Relaxed structures from a DFT study of SiBr4 adsorbed on Si-terminated C49-TiSi2(021) (axes a < c < b)

They can include metastable forms and reference structures, such as a clean host or a free molecule. Learned potentials proposed many of the starting structures, and made any amorphous part.

A slab (Br4Si61Ti30), relaxed in rev-vdW-DF2 with the first 50 atoms held:
95
Lattice="11.7086 0 0 -1.6479 11.592 0 0 0 27.5" pbc="T T F"
Si 1.822 2.099 6
Si 10.859 4.418 6
Si 8.188 6.736 6
Si 5.517 9.055 6
Si 2.845 11.373 6
Si 8.806 2.053 6.371
Si 6.135 4.371 6.371
Si 3.464 6.689 6.371
Si 0.793 9.008 6.371
Si 9.83 11.326 6.371
Ti 7.108 0.096 7.026
Ti 4.437 2.414 7.026
Ti 1.766 4.732 7.026
Ti -0.906 7.051 7.026
Ti 8.132 9.369 7.026
Ti 11.299 2.226 7.299
Ti 8.627 4.544 7.299
Ti 5.956 6.863 7.299
Ti 3.285 9.181 7.299
Ti 0.614 11.499 7.299
Si 9.6 0.269 7.954
Si 6.929 2.587 7.954
Si 4.258 4.906 7.954
Si 1.586 7.224 7.954
Si -1.085 9.543 7.954
Si 4.876 0.222 8.325
Si 2.205 2.541 8.325
Si -0.466 4.859 8.325
Si 8.571 7.177 8.325
Si 5.9 9.496 8.325
Si 0.732 0.844 9.162
Si 9.77 3.162 9.162
Si 7.098 5.481 9.162
Si 4.427 7.799 9.162
Si 1.756 10.117 9.162
Si 7.717 0.797 9.533
Si 5.045 3.115 9.533
Si 2.374 5.434 9.533
Si -0.297 7.752 9.533
Si 8.74 10.07 9.533
Ti 3.347 1.158 10.188
Ti 0.676 3.477 10.188
Ti 9.713 5.795 10.188
Ti 7.042 8.114 10.188
Ti 4.371 10.432 10.188
Ti 10.209 0.97 10.46
Ti 7.538 3.289 10.46
Ti 4.866 5.607 10.46
Ti 2.195 7.926 10.46
Ti -0.476 10.244 10.46
Si 5.845 1.336 11.135
Si 3.171 3.655 11.136
Si 0.501 5.974 11.136
Si 9.538 8.293 11.136
Si 6.868 10.61 11.136
Si 1.149 1.324 11.516
Si 10.186 3.642 11.515
Si 7.515 5.961 11.516
Si 4.843 8.278 11.516
Si 2.173 10.597 11.516
Si 8.716 1.948 12.327
Si 6.045 4.266 12.327
Si 3.373 6.584 12.327
Si 0.702 8.904 12.328
Si 9.737 11.221 12.322
Si 3.931 1.823 12.807
Si 1.251 4.143 12.817
Si 10.291 6.464 12.81
Si 7.619 8.78 12.814
Si 4.949 11.098 12.811
Ti 11.25 2.168 13.333
Ti 8.581 4.49 13.337
Ti 5.908 6.808 13.339
Ti 3.237 9.126 13.339
Ti 0.567 11.447 13.335
Ti 6.463 2.048 13.613
Ti 3.788 4.365 13.613
Ti 1.118 6.685 13.616
Ti 10.156 9.006 13.615
Ti 7.483 11.323 13.616
Si 2.126 2.435 14.349
Si 4.797 0.127 14.367
Si -0.558 4.771 14.364
Si 8.49 7.083 14.368
Si 5.816 9.402 14.367
Si 8.888 2.146 14.645
Si 6.217 4.464 14.643
Si 3.543 6.778 14.644
Si 0.873 9.101 14.645
Si 9.907 11.42 14.639
Br 1.695 0.009 17.849
Br 4.27 2.538 17.803
Br 0.785 3.507 17.793
Si 2.253 2.038 18.559
Br 2.249 2.061 20.768

A slab (Br4Si61Ti30), relaxed in rev-vdW-DF2 with the first 50 atoms held:
95
Lattice="11.7086 0 0 -1.6479 11.592 0 0 0 27.5" pbc="T T F"
Si 1.822 2.099 6
Si 10.859 4.418 6
Si 8.188 6.736 6
Si 5.517 9.055 6
Si 2.845 11.373 6
Si 8.806 2.053 6.371
Si 6.135 4.371 6.371
Si 3.464 6.689 6.371
Si 0.793 9.008 6.371
Si 9.83 11.326 6.371
Ti 7.108 0.096 7.026
Ti 4.437 2.414 7.026
Ti 1.766 4.732 7.026
Ti -0.906 7.051 7.026
Ti 8.132 9.369 7.026
Ti 11.299 2.226 7.299
Ti 8.627 4.544 7.299
Ti 5.956 6.863 7.299
Ti 3.285 9.181 7.299
Ti 0.614 11.499 7.299
Si 9.6 0.269 7.954
Si 6.929 2.587 7.954
Si 4.258 4.906 7.954
Si 1.586 7.224 7.954
Si -1.085 9.543 7.954
Si 4.876 0.222 8.325
Si 2.205 2.541 8.325
Si -0.466 4.859 8.325
Si 8.571 7.177 8.325
Si 5.9 9.496 8.325
Si 0.732 0.844 9.162
Si 9.77 3.162 9.162
Si 7.098 5.481 9.162
Si 4.427 7.799 9.162
Si 1.756 10.117 9.162
Si 7.717 0.797 9.533
Si 5.045 3.115 9.533
Si 2.374 5.434 9.533
Si -0.297 7.752 9.533
Si 8.74 10.07 9.533
Ti 3.347 1.158 10.188
Ti 0.676 3.477 10.188
Ti 9.713 5.795 10.188
Ti 7.042 8.114 10.188
Ti 4.371 10.432 10.188
Ti 10.209 0.97 10.46
Ti 7.538 3.289 10.46
Ti 4.866 5.607 10.46
Ti 2.195 7.926 10.46
Ti -0.476 10.244 10.46
Si 5.844 1.337 11.134
Si 3.172 3.655 11.136
Si 0.501 5.974 11.134
Si 9.538 8.293 11.135
Si 6.868 10.61 11.135
Si 1.149 1.324 11.515
Si 10.186 3.643 11.515
Si 7.514 5.96 11.516
Si 4.843 8.278 11.517
Si 2.173 10.598 11.516
Si 8.716 1.948 12.328
Si 6.044 4.266 12.328
Si 3.373 6.584 12.328
Si 0.702 8.904 12.328
Si 9.739 11.221 12.326
Si 3.929 1.822 12.811
Si 1.251 4.146 12.811
Si 10.29 6.465 12.807
Si 7.619 8.779 12.813
Si 4.952 11.098 12.807
Ti 11.251 2.17 13.334
Ti 8.582 4.489 13.339
Ti 5.908 6.807 13.34
Ti 3.237 9.128 13.34
Ti 0.565 11.445 13.335
Ti 6.462 2.047 13.614
Ti 3.788 4.364 13.616
Ti 1.117 6.685 13.614
Ti 10.155 9.004 13.614
Ti 7.485 11.321 13.614
Si 2.119 2.441 14.344
Si 4.805 0.124 14.363
Si -0.554 4.774 14.362
Si 8.49 7.082 14.366
Si 5.817 9.402 14.366
Si 8.887 2.144 14.645
Si 6.218 4.462 14.644
Si 3.542 6.783 14.644
Si 0.872 9.1 14.645
Si 9.91 11.418 14.643
Br 2.672 0.317 17.717
Br 0.023 2.77 17.729
Br 3.473 3.838 17.96
Si 2.024 2.271 18.539
Br 1.916 2.142 20.742

A slab (Br4Si61Ti30), relaxed in rev-vdW-DF2 with the first 50 atoms held:
95
Lattice="11.7086 0 0 -1.6479 11.592 0 0 0 27.5" pbc="T T F"
Si 1.822 2.099 6
Si 10.859 4.418 6
Si 8.188 6.736 6
Si 5.517 9.055 6
Si 2.845 11.373 6
Si 8.806 2.053 6.371
Si 6.135 4.371 6.371
Si 3.464 6.689 6.371
Si 0.793 9.008 6.371
Si 9.83 11.326 6.371
Ti 7.108 0.096 7.026
Ti 4.437 2.414 7.026
Ti 1.766 4.732 7.026
Ti -0.906 7.051 7.026
Ti 8.132 9.369 7.026
Ti 11.299 2.226 7.299
Ti 8.627 4.544 7.299
Ti 5.956 6.863 7.299
Ti 3.285 9.181 7.299
Ti 0.614 11.499 7.299
Si 9.6 0.269 7.954
Si 6.929 2.587 7.954
Si 4.258 4.906 7.954
Si 1.586 7.224 7.954
Si -1.085 9.543 7.954
Si 4.876 0.222 8.325
Si 2.205 2.541 8.325
Si -0.466 4.859 8.325
Si 8.571 7.177 8.325
Si 5.9 9.496 8.325
Si 0.732 0.844 9.162
Si 9.77 3.162 9.162
Si 7.098 5.481 9.162
Si 4.427 7.799 9.162
Si 1.756 10.117 9.162
Si 7.717 0.797 9.533
Si 5.045 3.115 9.533
Si 2.374 5.434 9.533
Si -0.297 7.752 9.533
Si 8.74 10.07 9.533
Ti 3.347 1.158 10.188
Ti 0.676 3.477 10.188
Ti 9.713 5.795 10.188
Ti 7.042 8.114 10.188
Ti 4.371 10.432 10.188
Ti 10.209 0.97 10.46
Ti 7.538 3.289 10.46
Ti 4.866 5.607 10.46
Ti 2.195 7.926 10.46
Ti -0.476 10.244 10.46
Si 5.844 1.338 11.135
Si 3.172 3.656 11.134
Si 0.502 5.973 11.135
Si 9.54 8.292 11.135
Si 6.867 10.611 11.135
Si 1.149 1.323 11.517
Si 10.185 3.642 11.517
Si 7.514 5.96 11.516
Si 4.844 8.28 11.517
Si 2.172 10.596 11.516
Si 8.715 1.947 12.327
Si 6.044 4.266 12.327
Si 3.372 6.584 12.319
Si 0.702 8.903 12.328
Si 9.739 11.22 12.327
Si 3.923 1.826 12.809
Si 1.252 4.141 12.813
Si 10.292 6.46 12.812
Si 7.622 8.778 12.812
Si 4.946 11.1 12.814
Ti 11.25 2.169 13.338
Ti 8.577 4.489 13.34
Ti 5.904 6.808 13.338
Ti 3.238 9.121 13.339
Ti 0.567 11.442 13.34
Ti 6.46 2.049 13.615
Ti 3.787 4.367 13.611
Ti 1.118 6.683 13.611
Ti 10.156 9.002 13.615
Ti 7.484 11.321 13.615
Si 4.786 0.136 14.363
Si 2.122 2.446 14.368
Si -0.548 4.763 14.369
Si 8.494 7.079 14.366
Si 5.822 9.404 14.36
Si 8.886 2.144 14.643
Si 6.21 4.463 14.645
Si 3.537 6.773 14.635
Si 0.873 9.096 14.645
Si 9.91 11.418 14.643
Br 6.28 7.306 17.715
Br 3.656 9.786 17.675
Br 2.848 6.315 18.267
Si 4.348 7.905 18.621
Br 4.608 8.213 20.793

A slab (Br4Si61Ti30), relaxed in rev-vdW-DF2 with the first 50 atoms held:
95
Lattice="11.7086 0 0 -1.6479 11.592 0 0 0 27.5" pbc="T T F"
Si 1.822 2.099 6
Si 10.859 4.418 6
Si 8.188 6.736 6
Si 5.517 9.055 6
Si 2.845 11.373 6
Si 8.806 2.053 6.371
Si 6.135 4.371 6.371
Si 3.464 6.689 6.371
Si 0.793 9.008 6.371
Si 9.83 11.326 6.371
Ti 7.108 0.096 7.026
Ti 4.437 2.414 7.026
Ti 1.766 4.732 7.026
Ti -0.906 7.051 7.026
Ti 8.132 9.369 7.026
Ti 11.299 2.226 7.299
Ti 8.627 4.544 7.299
Ti 5.956 6.863 7.299
Ti 3.285 9.181 7.299
Ti 0.614 11.499 7.299
Si 9.6 0.269 7.954
Si 6.929 2.587 7.954
Si 4.258 4.906 7.954
Si 1.586 7.224 7.954
Si -1.085 9.543 7.954
Si 4.876 0.222 8.325
Si 2.205 2.541 8.325
Si -0.466 4.859 8.325
Si 8.571 7.177 8.325
Si 5.9 9.496 8.325
Si 0.732 0.844 9.162
Si 9.77 3.162 9.162
Si 7.098 5.481 9.162
Si 4.427 7.799 9.162
Si 1.756 10.117 9.162
Si 7.717 0.797 9.533
Si 5.045 3.115 9.533
Si 2.374 5.434 9.533
Si -0.297 7.752 9.533
Si 8.74 10.07 9.533
Ti 3.347 1.158 10.188
Ti 0.676 3.477 10.188
Ti 9.713 5.795 10.188
Ti 7.042 8.114 10.188
Ti 4.371 10.432 10.188
Ti 10.209 0.97 10.46
Ti 7.538 3.289 10.46
Ti 4.866 5.607 10.46
Ti 2.195 7.926 10.46
Ti -0.476 10.244 10.46
Si 5.843 1.338 11.136
Si 3.174 3.655 11.136
Si 0.502 5.974 11.136
Si 9.539 8.291 11.136
Si 6.866 10.612 11.134
Si 1.149 1.324 11.516
Si 10.186 3.642 11.515
Si 7.515 5.961 11.516
Si 4.843 8.28 11.516
Si 2.172 10.597 11.516
Si 8.716 1.948 12.327
Si 6.044 4.265 12.323
Si 3.374 6.585 12.328
Si 0.701 8.903 12.327
Si 9.739 11.222 12.327
Si 3.926 1.824 12.814
Si 1.256 4.143 12.811
Si 10.292 6.459 12.816
Si 7.617 8.785 12.808
Si 4.949 11.098 12.811
Ti 11.252 2.173 13.337
Ti 8.577 4.488 13.334
Ti 5.91 6.809 13.335
Ti 3.237 9.126 13.339
Ti 0.566 11.444 13.339
Ti 6.462 2.047 13.616
Ti 3.792 4.367 13.615
Ti 1.118 6.685 13.616
Ti 10.154 9.002 13.612
Ti 7.484 11.324 13.613
Si 8.479 7.085 14.349
Si 4.795 0.126 14.367
Si 2.123 2.447 14.368
Si -0.542 4.758 14.365
Si 5.816 9.404 14.367
Si 8.888 2.147 14.645
Si 6.217 4.46 14.639
Si 3.545 6.782 14.644
Si 0.869 9.099 14.644
Si 9.911 11.421 14.643
Br 9.667 5.895 17.806
Br 6.087 6.396 17.827
Br 8.302 9.245 17.798
Si 8.031 7.186 18.555
Br 8.034 7.188 20.764

A slab (Br4Si61Ti30), relaxed in rev-vdW-DF2 with the first 50 atoms held:
95
Lattice="11.7086 0 0 -1.6479 11.592 0 0 0 27.5" pbc="T T F"
Si 1.822 2.099 6
Si 10.859 4.418 6
Si 8.188 6.736 6
Si 5.517 9.055 6
Si 2.845 11.373 6
Si 8.806 2.053 6.371
Si 6.135 4.371 6.371
Si 3.464 6.689 6.371
Si 0.793 9.008 6.371
Si 9.83 11.326 6.371
Ti 7.108 0.096 7.026
Ti 4.437 2.414 7.026
Ti 1.766 4.732 7.026
Ti -0.906 7.051 7.026
Ti 8.132 9.369 7.026
Ti 11.299 2.226 7.299
Ti 8.627 4.544 7.299
Ti 5.956 6.863 7.299
Ti 3.285 9.181 7.299
Ti 0.614 11.499 7.299
Si 9.6 0.269 7.954
Si 6.929 2.587 7.954
Si 4.258 4.906 7.954
Si 1.586 7.224 7.954
Si -1.085 9.543 7.954
Si 4.876 0.222 8.325
Si 2.205 2.541 8.325
Si -0.466 4.859 8.325
Si 8.571 7.177 8.325
Si 5.9 9.496 8.325
Si 0.732 0.844 9.162
Si 9.77 3.162 9.162
Si 7.098 5.481 9.162
Si 4.427 7.799 9.162
Si 1.756 10.117 9.162
Si 7.717 0.797 9.533
Si 5.045 3.115 9.533
Si 2.374 5.434 9.533
Si -0.297 7.752 9.533
Si 8.74 10.07 9.533
Ti 3.347 1.158 10.188
Ti 0.676 3.477 10.188
Ti 9.713 5.795 10.188
Ti 7.042 8.114 10.188
Ti 4.371 10.432 10.188
Ti 10.209 0.97 10.46
Ti 7.538 3.289 10.46
Ti 4.866 5.607 10.46
Ti 2.195 7.926 10.46
Ti -0.476 10.244 10.46
Si 5.843 1.337 11.137
Si 3.172 3.655 11.137
Si 0.501 5.974 11.137
Si 9.539 8.293 11.139
Si 6.867 10.611 11.137
Si 1.149 1.323 11.515
Si 10.185 3.642 11.515
Si 7.513 5.959 11.515
Si 4.844 8.278 11.515
Si 2.171 10.597 11.515
Si 8.714 1.948 12.328
Si 6.043 4.264 12.327
Si 3.373 6.583 12.328
Si 0.699 8.899 12.318
Si 9.736 11.218 12.318
Si 3.923 1.821 12.817
Si 1.254 4.142 12.815
Si 10.291 6.462 12.819
Si 7.62 8.78 12.819
Si 4.947 11.098 12.815
Ti 11.25 2.171 13.333
Ti 8.579 4.489 13.336
Ti 5.908 6.807 13.336
Ti 3.238 9.125 13.333
Ti 0.562 11.44 13.335
Ti 6.459 2.047 13.616
Ti 3.789 4.365 13.616
Ti 1.12 6.687 13.617
Ti 10.159 9.008 13.624
Ti 7.486 11.323 13.617
Si 4.79 0.122 14.371
Si 2.118 2.441 14.371
Si -0.547 4.763 14.37
Si 8.483 7.076 14.366
Si 5.816 9.403 14.371
Si 8.887 2.147 14.644
Si 6.216 4.463 14.642
Si 3.547 6.782 14.644
Si 0.882 9.098 14.633
Si 9.907 11.427 14.633
Br 10.001 8.805 17.671
Br 0.639 0.749 17.982
Br 1.703 9.97 17.987
Si -0.395 10.309 18.624
Br -0.529 10.159 20.823
